Relaxed structures from a DFT study of interstitial O near the interface of amorphous HfO2 on amorphous InGaZn4O7

They can include metastable forms and reference structures, such as a clean host or a free molecule. Learned potentials proposed many of the starting structures, and made any amorphous part.

A periodic cell (Ga11Hf40In11O158Zn44, charge -1, net moment 1 μB), relaxed in r2SCAN:
264
Lattice="11 0 0 0 11 0 0 0 26.5684" pbc="T T T"
O 4.378 8.598 0.123
O 10.944 7.097 0.55
O 2.945 6.455 0.652
In 1.455 2.512 0.822
O 6.745 8.954 0.931
O 9.704 9.477 0.875
Zn 0.134 10.778 1.031
Zn 7.328 7.099 1.122
O 6.166 5.528 1.317
Zn 5.9 1.787 1.432
O 1.858 9.954 1.415
O 1.28 4.468 1.474
Zn 2.862 8.353 1.456
O 5.161 10.975 1.508
In 7.975 10.492 1.586
O 10.854 1.565 1.97
Zn 4.422 6.01 1.973
Zn 3.311 0.051 2.121
Zn 10.175 7.917 2.182
O 7.807 1.439 2.266
O 2.606 1.849 2.456
Zn 5.518 9.145 2.541
O 5.419 3.207 2.626
Ga 9.306 2.346 2.742
O 8.906 4.113 2.68
Zn 6.931 4.36 2.699
O 8.425 7.256 2.766
O 4.226 7.783 2.875
Zn 1.444 5.151 3.237
O 3.442 5.401 3.594
O 0.114 6.512 3.633
O 7.037 9.978 3.584
Zn 0.982 1.842 3.707
In 3.704 3.208 3.721
O 10.299 9.169 3.885
O 3.987 10.535 3.962
In 9.041 5.72 4.115
Zn 5.755 0.261 4.384
O 10.032 1.853 4.45
O 1.706 3.527 4.455
Zn 8.23 8.737 4.469
O 7.083 4.894 4.613
Ga 3.601 7.007 4.628
O 2.196 8.347 4.568
Zn 10.179 10.929 4.71
Ga 0.413 7.941 4.768
O 4.912 2.036 5.035
O 1.296 0.299 5.111
Ga 2.75 10.026 5.159
Zn 6.283 3.358 5.398
O 8.295 7.212 5.627
O 5.055 7.372 5.702
O 10.057 4.963 5.848
Zn 9.463 3.058 5.988
Zn 1.071 4.671 6.002
O 7.686 2.091 6.063
Zn 6.535 6.145 6.104
O 8.934 10.269 6.059
O 2.435 6.096 6.235
O 5.961 10.791 6.365
O 0.132 7.914 6.583
Ga 1.204 1.368 6.659
Ga 7.688 0.382 6.834
Zn 4.722 1.335 6.814
Zn 5.346 8.955 6.753
O 0.451 2.99 6.92
O 5.401 4.474 6.858
O 3.281 9.482 6.884
In 9.437 6.614 7.305
O 2.876 1.135 7.415
Zn 10.274 9.563 7.362
Zn 3.733 5.244 7.468
Zn 2.082 7.7 7.532
O 0.099 0.324 7.718
O 8.597 3.026 7.906
O 7.549 5.732 7.946
O 6.352 8.438 8.38
O 5.293 2.075 8.52
Zn 10.449 3.618 8.49
In 6.647 3.75 8.457
Ga 2.694 10.496 8.47
O 7.744 0.277 8.663
O 10.534 5.494 8.733
O 9.428 8.401 8.732
O 2.753 4.217 8.844
O 1.474 9.133 8.838
O 3.527 6.988 8.852
Zn 3.32 2.441 9.195
Ga 0.258 0.867 9.48
Zn 4.657 8.431 9.482
Zn 5.856 0.593 9.586
O 4.238 10.337 9.583
In 6.74 6.543 9.651
O 2.049 0.847 9.848
In 7.76 9.402 9.774
O 10.396 2.402 9.965
O 5.392 4.964 10.052
Zn 8.418 1.511 10.263
In 10.944 8.88 10.284
In 3.289 5.52 10.394
O 10.158 10.787 10.414
O 7.35 3.167 10.513
Ga 10.293 5.872 10.486
O 8.446 6.125 10.912
O 6.08 8.074 10.899
O 0.597 7.061 11.012
O 7.033 0.059 11.062
O 4.041 2.173 11.063
Zn 5.571 3.399 11.364
In 3.401 0.074 11.504
O 8.939 8.836 11.498
Zn 8.394 4.3 11.708
O 10.43 4.529 11.764
Zn 10.751 2.609 11.914
O 1.688 9.831 11.903
O 2.286 4.645 12.098
O 3.752 6.912 12.087
Zn 2.125 7.978 12.078
Zn 9.308 10.632 12.212
O 9.082 1.599 12.336
Zn 2.739 2.725 12.457
Zn 8.267 7.388 12.555
Ga 5.173 8.02 12.593
O 4.764 9.826 12.556
Zn 6.437 10.827 12.901
O 1.016 1.824 13.146
Zn 0.609 5.512 13.057
O 5.156 4.058 13.166
O 3.721 1.004 13.478
O 6.516 7.053 13.464
Zn 1.046 10.834 13.542
O 8.191 4.134 13.632
Zn 3.538 5.223 13.554
O 1.386 7.261 13.703
O 6.54 1.637 13.786
O 10.223 10.027 13.84
Ga 8.267 2.288 13.872
O 9.549 6.692 13.87
Zn 6.466 5.095 14.074
Zn 10.714 8.172 14.313
O 7.21 9.627 14.273
O 2.989 3.278 14.433
Zn 4.077 10.369 14.619
Hf 4.832 2.303 14.682
O 10.995 4.368 14.67
O 4.502 8.37 14.701
O 2.093 9.993 14.99
Hf 1.175 2.821 15.09
O 9.299 1.534 15.191
Hf 9.296 5.309 15.356
O 3.15 5.922 15.352
Hf 2.547 7.851 15.358
Hf 8.786 10.365 15.381
Hf 6.542 7.905 15.526
O 7.297 5.954 15.659
O 4.791 0.775 16.047
O 5.212 3.878 15.973
O 0.64 7.86 16.107
O 8.49 8.383 16.125
O 0.824 1.282 16.224
O 8.252 3.796 16.26
O 7.585 0.451 16.603
O 10.332 10.001 16.581
O 1.965 3.551 16.857
O 5.323 6.568 16.991
O 5.886 9.124 17.013
Hf 1.347 10.403 16.995
Hf 3.516 4.841 17.052
Hf 8.805 2.087 17.233
O 9.812 6.045 17.153
O 2.901 8.819 17.16
Hf 6.655 4.707 17.399
Hf 10.154 8.048 17.467
Hf 5.866 0.105 17.691
O 10.285 3.512 18.07
Hf 4.467 7.959 18.178
O 2.131 0.679 18.291
O 10.155 0.995 18.347
O 7.272 2.841 18.321
Hf 0.993 2.299 18.404
O 3 6.28 18.368
O 4.908 4.267 18.474
O 0.419 9.367 18.627
O 7.687 5.832 18.761
O 8.795 8.658 18.932
O 4.721 9.901 18.96
O 7.456 0.26 19.071
O 5.105 1.505 19.222
Hf 9.587 5.121 19.19
O 2.28 3.774 19.327
O 0.274 6.822 19.314
Hf 9.325 10.614 19.607
O 5.619 7.43 19.821
Hf 4.172 3.228 20.066
Hf 1.825 5.645 20.123
Hf 7.193 1.992 20.349
Hf 7.658 7.677 20.287
O 8.655 3.631 20.372
Hf 1.063 8.758 20.405
O 0.622 1.974 20.464
O 2.397 10.28 20.636
Hf 4.344 10.968 20.567
O 10.936 4.674 20.746
O 2.712 7.555 20.695
O 8.964 1.123 20.882
O 8.965 6.39 20.95
O 5.881 3.429 21.106
O 10.857 10.321 21.052
O 3.34 1.669 21.189
O 3.585 5.013 21.215
O 8.327 9.502 21.3
O 6.14 0.516 21.455
Hf 10.048 2.736 21.529
Hf 4.68 7.338 21.671
Hf 1.573 0.74 21.822
O 4.715 9.417 21.875
O 10.944 7.945 22.061
O 6.705 7.951 22.156
O 1.391 5.89 22.331
Hf 10.188 5.883 22.496
O 7.801 2.51 22.67
O 5.74 5.866 22.661
Hf 6.595 10.007 22.703
O 10.83 1.14 22.933
O 1.707 3.192 22.906
Hf 9.901 9.842 22.869
Hf 6.516 4.044 22.989
O 1.55 9.694 23.03
Hf 2.925 4.621 23.144
O 10.287 3.916 23.194
O 3.579 7.292 23.378
O 8.267 5.46 23.463
Hf 1.545 7.674 23.455
O 4.604 3.45 23.631
O 8.281 10.859 23.558
O 2.367 0.952 23.778
O 8.845 8.228 23.774
Hf 7.097 7.059 24.1
O 5.712 0.581 24.244
Hf 0.515 2.445 24.476
O 10.954 6.703 24.48
O 6.066 8.878 24.501
Hf 7.742 1.478 24.644
O 2.449 5.654 24.845
O 10.736 9.687 24.782
Hf 4.052 1.849 24.857
Zn 9.122 4.113 24.9
O 7.162 3.549 24.988
Hf 1.821 10.404 25.014
O 9.529 2.078 25.1
O 5.59 6.093 25.262
O 2.12 8.38 25.283
O 2.379 2.91 25.55
Hf 3.9 7.137 25.476
O 10.973 4.091 25.734
Hf 9.839 8.081 25.654
O 3.649 0.004 25.772
O 8.168 7.001 25.919
O 0.806 0.878 26.03
Hf 5.552 10.164 26.068
O 7.286 0.354 26.304
Zn 5.893 4.379 26.277
O 5.072 2.592 26.396
Hf 1.085 5.63 26.402

A periodic cell (Ga11Hf40In11O158Zn44, charge -1, net moment 1 μB), relaxed in r2SCAN:
264
Lattice="11 0 0 0 11 0 0 0 26.5684" pbc="T T T"
O 4.379 8.612 0.125
O 10.942 7.106 0.548
O 2.943 6.463 0.65
In 1.419 2.514 0.84
O 6.754 8.97 0.924
O 9.696 9.484 0.886
Zn 7.332 7.113 1.123
Zn 0.123 10.785 1.068
O 6.169 5.544 1.31
Zn 5.91 1.79 1.425
O 1.858 9.959 1.384
O 1.269 4.479 1.455
Zn 2.86 8.356 1.457
O 5.161 10.981 1.515
In 7.975 10.507 1.605
O 10.827 1.56 2.041
Zn 4.425 6.016 1.966
Zn 3.305 0.054 2.111
Zn 10.158 7.915 2.18
O 7.794 1.433 2.347
O 2.596 1.843 2.447
Zn 5.518 9.142 2.528
O 5.419 3.227 2.596
O 8.905 4.115 2.687
Zn 6.935 4.375 2.687
O 8.419 7.249 2.777
Ga 9.285 2.349 2.856
O 4.226 7.787 2.87
Zn 1.451 5.186 3.197
O 3.442 5.406 3.583
O 0.112 6.53 3.623
O 7.028 9.957 3.589
Zn 0.962 1.844 3.73
In 3.706 3.206 3.689
O 10.277 9.201 3.887
O 3.978 10.538 3.958
In 9.047 5.705 4.129
Zn 5.75 0.255 4.363
O 1.705 3.538 4.394
O 2.195 8.341 4.548
Zn 8.221 8.717 4.47
O 9.993 1.892 4.575
O 7.074 4.9 4.606
Ga 3.604 7.005 4.624
Ga 0.404 7.973 4.747
Zn 10.147 10.96 4.725
O 4.932 2.045 5.008
O 1.294 0.293 5.1
Ga 2.747 10.016 5.153
Zn 6.314 3.348 5.38
O 8.322 7.207 5.643
O 5.066 7.349 5.692
Zn 1.081 4.684 5.896
O 10.096 4.987 5.852
Zn 6.561 6.137 6.105
O 8.897 10.313 6.073
O 2.449 6.077 6.239
Zn 9.519 3.115 6.34
O 7.625 2.249 6.43
O 5.954 10.796 6.357
Ga 1.221 1.361 6.643
O 0.134 7.96 6.561
Zn 5.351 8.951 6.713
Ga 7.658 0.43 6.847
Zn 4.717 1.345 6.783
O 0.562 3.021 6.926
O 5.431 4.462 6.914
O 3.283 9.456 6.869
In 9.52 6.587 7.306
O 2.89 1.112 7.4
Zn 10.239 9.59 7.354
Zn 3.773 5.259 7.483
Zn 2.007 7.643 7.546
O 0.104 0.341 7.714
O 7.641 5.654 7.897
In 6.827 3.557 8.325
O 8.993 3.585 8.278
O 6.356 8.348 8.321
O 5.282 2.049 8.519
Ga 2.704 10.444 8.452
O 7.721 0.279 8.691
Zn 0.612 3.928 8.698
O 10.855 5.723 8.731
O 9.423 8.425 8.731
O 3.505 6.906 8.832
O 1.478 9.087 8.845
O 2.634 4.165 8.867
Zn 3.347 2.382 9.191
Zn 4.656 8.352 9.417
Zn 5.805 0.524 9.548
Ga 0.305 0.93 9.462
In 6.724 6.432 9.579
O 4.254 10.25 9.562
O 2.108 0.74 9.818
In 7.718 9.343 9.758
O 10.938 2.615 9.943
O 5.336 4.936 10.069
In 10.93 8.942 10.278
Zn 8.272 1.381 10.421
In 3.296 5.506 10.434
Ga 10.3 5.913 10.449
O 10.134 10.903 10.388
O 7.32 3.105 10.492
O 8.443 6.127 10.844
O 6.094 8.007 10.828
O 4.014 2.162 11.064
O 0.507 7.141 11.132
O 6.943 10.992 11.07
Zn 5.553 3.383 11.342
In 3.4 0.038 11.494
O 8.937 8.881 11.482
Zn 8.412 4.274 11.621
O 10.411 4.578 11.745
Zn 10.813 2.658 11.869
O 1.652 9.846 11.914
O 2.268 4.643 12.102
O 3.73 6.925 12.078
Zn 2.098 7.992 12.099
Zn 9.382 10.643 12.224
O 9.111 1.63 12.286
Zn 2.726 2.707 12.459
Zn 8.292 7.385 12.509
Ga 5.193 7.992 12.509
O 4.745 9.776 12.543
Zn 6.395 10.813 12.927
Zn 0.556 5.566 13.049
O 1.007 1.829 13.165
O 5.143 4.059 13.158
O 6.525 7.076 13.429
O 3.747 0.977 13.468
O 8.188 4.149 13.571
Zn 3.509 5.198 13.581
Zn 1.06 10.852 13.565
O 1.399 7.267 13.743
O 6.547 1.646 13.759
Ga 8.271 2.311 13.837
O 9.556 6.71 13.851
O 10.227 10.038 13.857
Zn 6.475 5.114 14.011
Zn 10.723 8.184 14.329
O 7.187 9.639 14.287
O 2.982 3.257 14.427
Zn 4.077 10.367 14.644
Hf 4.837 2.306 14.676
O 10.98 4.38 14.664
O 4.498 8.381 14.755
O 2.095 10.003 15.008
Hf 1.157 2.83 15.091
O 9.286 1.541 15.155
Hf 9.283 5.327 15.342
O 3.145 5.916 15.372
Hf 2.559 7.853 15.384
Hf 8.77 10.375 15.381
Hf 6.523 7.914 15.518
O 7.276 5.957 15.623
O 4.803 0.78 16.045
O 5.194 3.867 15.983
O 0.64 7.909 16.13
O 8.485 8.383 16.112
O 0.798 1.292 16.227
O 8.246 3.805 16.231
O 7.59 0.468 16.608
O 10.302 10.023 16.596
O 1.959 3.55 16.853
O 5.328 6.571 17
O 5.901 9.129 17.028
Hf 1.327 10.405 16.998
Hf 3.509 4.835 17.074
O 9.807 6.058 17.134
Hf 8.809 2.105 17.213
O 2.893 8.83 17.189
Hf 6.648 4.716 17.383
Hf 10.132 8.061 17.465
Hf 5.869 0.112 17.698
O 10.284 3.53 18.055
Hf 4.473 7.971 18.183
O 2.119 0.683 18.287
O 7.279 2.845 18.307
O 10.145 1.02 18.354
Hf 0.986 2.305 18.404
O 3.002 6.289 18.376
O 4.916 4.275 18.483
O 0.387 9.39 18.639
O 7.688 5.831 18.746
O 8.78 8.669 18.932
O 4.72 9.912 18.965
O 7.451 0.259 19.079
O 5.105 1.515 19.225
Hf 9.583 5.127 19.184
O 2.286 3.788 19.314
O 0.273 6.834 19.312
Hf 9.329 10.624 19.606
O 5.621 7.441 19.827
Hf 4.173 3.237 20.071
Hf 1.823 5.657 20.121
Hf 7.194 1.999 20.342
Hf 7.656 7.694 20.297
O 8.655 3.636 20.365
Hf 1.058 8.769 20.404
O 0.624 1.985 20.468
O 2.394 10.29 20.644
Hf 4.342 10.978 20.573
O 10.935 4.684 20.741
O 2.709 7.565 20.701
O 8.961 1.131 20.884
O 8.962 6.398 20.946
O 5.883 3.437 21.107
O 10.858 10.334 21.06
O 3.338 1.678 21.198
O 3.582 5.019 21.214
O 8.33 9.513 21.307
O 6.138 0.529 21.46
Hf 10.046 2.744 21.529
Hf 4.678 7.353 21.674
Hf 1.569 0.749 21.832
O 4.714 9.43 21.881
O 10.945 7.958 22.06
O 6.703 7.965 22.163
O 1.391 5.9 22.331
Hf 10.189 5.893 22.492
O 7.802 2.522 22.676
O 5.736 5.877 22.66
Hf 6.591 10.024 22.712
O 10.821 1.153 22.934
O 1.707 3.2 22.912
Hf 9.899 9.856 22.875
Hf 6.513 4.054 22.99
O 1.543 9.71 23.047
Hf 2.924 4.63 23.141
O 10.286 3.928 23.19
O 3.58 7.313 23.382
O 8.265 5.472 23.459
Hf 1.547 7.689 23.453
O 4.601 3.457 23.634
O 8.278 10.87 23.571
O 2.339 0.965 23.802
O 8.847 8.238 23.777
Hf 7.097 7.07 24.103
O 5.712 0.586 24.253
Hf 0.513 2.452 24.481
O 10.956 6.715 24.48
O 6.07 8.891 24.509
Hf 7.738 1.494 24.651
O 2.455 5.662 24.841
O 10.727 9.706 24.795
Hf 4.037 1.865 24.868
Zn 9.12 4.127 24.896
O 7.162 3.564 24.989
Hf 1.809 10.412 25.044
O 9.527 2.089 25.101
O 5.588 6.105 25.261
O 2.112 8.384 25.289
Hf 3.901 7.15 25.478
O 2.369 2.915 25.569
O 10.966 4.105 25.725
Hf 9.838 8.093 25.656
O 3.647 0.016 25.778
O 8.169 7.008 25.92
O 0.786 0.89 26.06
Hf 5.554 10.181 26.071
O 7.276 0.398 26.335
Zn 5.891 4.39 26.276
O 5.073 2.603 26.393
Hf 1.081 5.643 26.386

A periodic cell (Ga11Hf40In11O158Zn44, charge -2), relaxed in r2SCAN:
264
Lattice="11 0 0 0 11 0 0 0 26.5684" pbc="T T T"
O 4.394 8.609 0.094
O 2.965 6.451 0.643
O 10.956 7.093 0.577
In 1.442 2.519 0.839
O 6.771 8.949 0.905
O 9.718 9.455 0.918
Zn 0.133 10.787 1.023
Zn 7.347 7.09 1.129
O 6.176 5.535 1.304
Zn 2.861 8.354 1.385
O 1.859 9.95 1.417
Zn 5.844 1.821 1.451
O 1.301 4.487 1.481
O 5.172 10.984 1.481
In 7.987 10.506 1.567
O 10.803 1.584 1.903
Zn 4.401 5.917 1.964
Zn 3.314 0.055 2.11
Zn 10.181 7.861 2.229
O 7.717 1.436 2.298
O 2.585 1.828 2.473
O 5.272 3.315 2.523
Zn 5.525 9.162 2.482
O 8.853 4.074 2.71
Zn 6.88 4.342 2.71
Ga 9.258 2.302 2.796
O 8.442 7.151 2.804
O 4.249 7.779 2.796
Zn 1.466 5.132 3.266
O 7.101 9.906 3.55
Zn 0.901 1.827 3.698
O 3.439 5.431 3.659
In 3.697 3.154 3.803
O 0.1 6.424 3.75
O 4.054 10.476 3.914
O 10.298 9.072 3.96
In 9.031 5.573 4.226
Zn 5.842 0.235 4.312
O 9.989 1.736 4.412
O 1.683 3.494 4.431
Zn 8.203 8.543 4.353
Ga 3.697 7.111 4.502
O 7.009 4.871 4.614
O 2.234 8.332 4.687
Zn 10.176 10.866 4.689
Ga 0.447 7.87 4.853
O 5.073 1.998 4.984
O 1.358 0.329 5.055
Ga 2.775 10.072 5.125
Zn 6.367 3.327 5.512
O 8.25 7.153 5.681
O 5.036 7.407 5.7
Zn 0.943 4.53 5.988
O 9.945 4.862 6.04
Zn 6.499 6.126 6.114
O 9.083 10.493 6.234
O 6.104 10.806 6.278
O 2.202 5.912 6.432
Ga 1.308 1.356 6.647
O 0.072 7.875 6.637
Zn 4.67 1.107 6.745
Zn 5.399 9.004 6.743
O 7.637 2.401 6.801
Ga 7.728 0.495 6.912
O 5.391 4.501 6.911
O 3.471 9.959 6.857
O 0.488 2.93 7.042
Zn 9.492 3.143 7.072
O 2.974 1.803 7.219
Zn 3.679 5.172 7.438
In 9.46 6.562 7.361
Zn 10.322 9.58 7.429
O 0.695 10.982 7.739
Zn 1.677 7.174 7.868
O 7.709 5.43 7.997
O 6.367 8.24 8.276
In 6.549 3.59 8.476
Ga 2.506 10.248 8.47
O 5.185 1.924 8.574
O 7.603 0.154 8.694
O 10.907 5.641 8.762
O 3.534 6.777 8.81
O 9.433 8.376 8.762
Zn 0.604 3.771 8.948
O 2.761 4.067 8.925
O 9.722 2.507 8.952
O 1.567 8.758 9.029
Ga 3.332 2.283 9.103
Zn 0.274 1.169 9.433
Zn 4.625 8.256 9.396
In 6.759 6.433 9.546
Zn 5.807 0.405 9.616
O 2.339 0.711 9.62
O 4.272 10.116 9.58
In 7.736 9.312 9.786
Zn 8.469 1.469 10.092
O 5.399 4.904 10.055
In 10.923 9.035 10.369
O 10.116 10.952 10.358
O 1.015 2.689 10.524
O 7.276 3.088 10.462
In 3.369 5.469 10.46
Ga 10.288 5.943 10.465
O 8.433 6.129 10.841
O 6.178 8.018 10.795
O 3.957 2.25 10.984
O 7.053 0.022 11.108
O 0.432 7.172 11.196
In 3.41 0.047 11.444
Zn 5.553 3.334 11.403
O 8.947 8.88 11.507
Zn 8.384 4.251 11.592
O 10.362 4.582 11.733
Zn 10.703 2.626 11.898
O 3.758 7.063 11.875
O 1.635 9.896 11.878
Zn 2.107 8.021 12.02
Zn 2.365 2.796 12.075
Zn 9.231 10.736 12.135
O 2.271 4.791 12.152
O 9.052 1.721 12.266
Ga 5.224 8.028 12.429
Zn 8.283 7.379 12.498
O 4.763 9.795 12.529
Zn 6.388 10.861 12.913
Zn 0.519 5.641 13.015
O 5.13 4.078 13.161
O 0.958 1.826 13.262
O 3.769 0.973 13.405
O 6.497 7.1 13.414
Zn 1.016 10.872 13.53
O 8.164 4.201 13.566
O 6.522 1.688 13.746
Zn 3.456 5.08 13.676
O 1.413 7.358 13.704
Ga 8.238 2.361 13.828
O 9.563 6.743 13.846
O 10.162 10.093 13.791
Zn 6.451 5.14 14.017
Zn 10.716 8.253 14.259
O 7.139 9.667 14.296
O 2.941 3.248 14.414
Hf 4.768 2.307 14.62
Zn 4.053 10.386 14.594
O 10.979 4.431 14.659
O 4.467 8.414 14.775
O 2.063 10.055 15.009
O 9.261 1.58 15.141
Hf 1.125 2.85 15.079
Hf 9.278 5.36 15.329
Hf 8.749 10.412 15.334
O 3.105 5.946 15.383
Hf 2.533 7.888 15.359
Hf 6.493 7.95 15.49
O 7.267 5.996 15.617
O 4.775 0.804 16.03
O 5.174 3.898 15.962
O 0.604 7.94 16.093
O 8.467 8.42 16.084
O 8.242 3.84 16.23
O 0.751 1.356 16.295
O 7.574 0.492 16.59
O 10.28 10.069 16.558
O 1.962 3.573 16.866
O 5.306 6.577 16.994
O 5.887 9.143 17.02
Hf 1.303 10.434 16.99
Hf 3.506 4.849 17.064
O 9.794 6.09 17.137
Hf 8.806 2.119 17.19
O 2.854 8.839 17.195
Hf 6.631 4.729 17.356
Hf 10.089 8.105 17.408
Hf 5.852 0.128 17.666
O 10.278 3.552 18.049
Hf 4.45 7.984 18.164
O 2.11 0.687 18.297
O 7.268 2.848 18.285
O 10.114 1.04 18.363
Hf 0.982 2.319 18.381
O 2.999 6.291 18.392
O 4.911 4.277 18.479
O 0.336 9.411 18.622
O 7.671 5.839 18.747
O 8.756 8.668 18.912
O 4.706 9.922 18.947
O 7.435 0.251 19.063
O 5.1 1.52 19.216
Hf 9.571 5.134 19.173
O 2.278 3.781 19.336
O 0.298 6.855 19.348
Hf 9.317 10.622 19.59
O 5.602 7.446 19.812
Hf 4.17 3.237 20.06
Hf 1.829 5.658 20.121
Hf 7.186 1.994 20.308
O 8.645 3.633 20.348
Hf 7.643 7.678 20.268
Hf 1.034 8.748 20.376
O 0.605 1.985 20.466
O 2.385 10.274 20.627
Hf 4.334 10.973 20.558
O 10.919 4.686 20.739
O 2.698 7.569 20.718
O 8.945 1.121 20.877
O 8.96 6.399 20.934
O 10.848 10.32 21.049
O 5.883 3.424 21.102
O 3.329 1.672 21.18
O 3.598 5.034 21.21
O 8.325 9.502 21.295
O 6.134 0.525 21.443
Hf 10.024 2.735 21.524
Hf 4.677 7.344 21.659
Hf 1.559 0.739 21.798
O 4.715 9.422 21.869
O 10.938 7.946 22.06
O 6.704 7.952 22.144
O 1.391 5.891 22.333
Hf 10.194 5.882 22.47
O 7.827 2.526 22.668
O 5.744 5.87 22.653
Hf 6.604 10.014 22.678
O 10.831 1.145 22.93
O 1.731 3.213 22.927
Hf 9.906 9.843 22.871
Hf 6.526 4.049 22.975
O 1.532 9.698 23.033
Hf 2.947 4.642 23.138
O 10.298 3.918 23.186
O 8.278 5.47 23.442
O 3.581 7.288 23.374
Hf 1.546 7.679 23.445
O 8.287 10.868 23.542
O 4.617 3.456 23.625
O 2.362 0.956 23.764
O 8.849 8.237 23.785
Hf 7.11 7.065 24.09
O 5.723 0.583 24.235
Hf 0.532 2.444 24.472
O 10.967 6.711 24.491
O 6.077 8.881 24.483
Hf 7.755 1.487 24.632
Hf 4.051 1.855 24.842
O 10.731 9.69 24.796
Zn 9.139 4.118 24.887
O 2.467 5.648 24.85
O 7.182 3.563 24.976
Hf 1.824 10.408 25.005
O 9.541 2.083 25.092
O 5.604 6.096 25.25
O 2.126 8.379 25.279
Hf 3.916 7.136 25.461
O 2.39 2.895 25.572
O 10.989 4.093 25.732
Hf 9.851 8.077 25.665
O 3.659 0.004 25.751
O 8.183 6.989 25.918
O 0.814 0.873 26.019
Hf 5.571 10.176 26.037
O 7.32 0.339 26.279
Zn 5.917 4.38 26.27
O 5.107 2.582 26.36
Hf 1.096 5.63 26.402
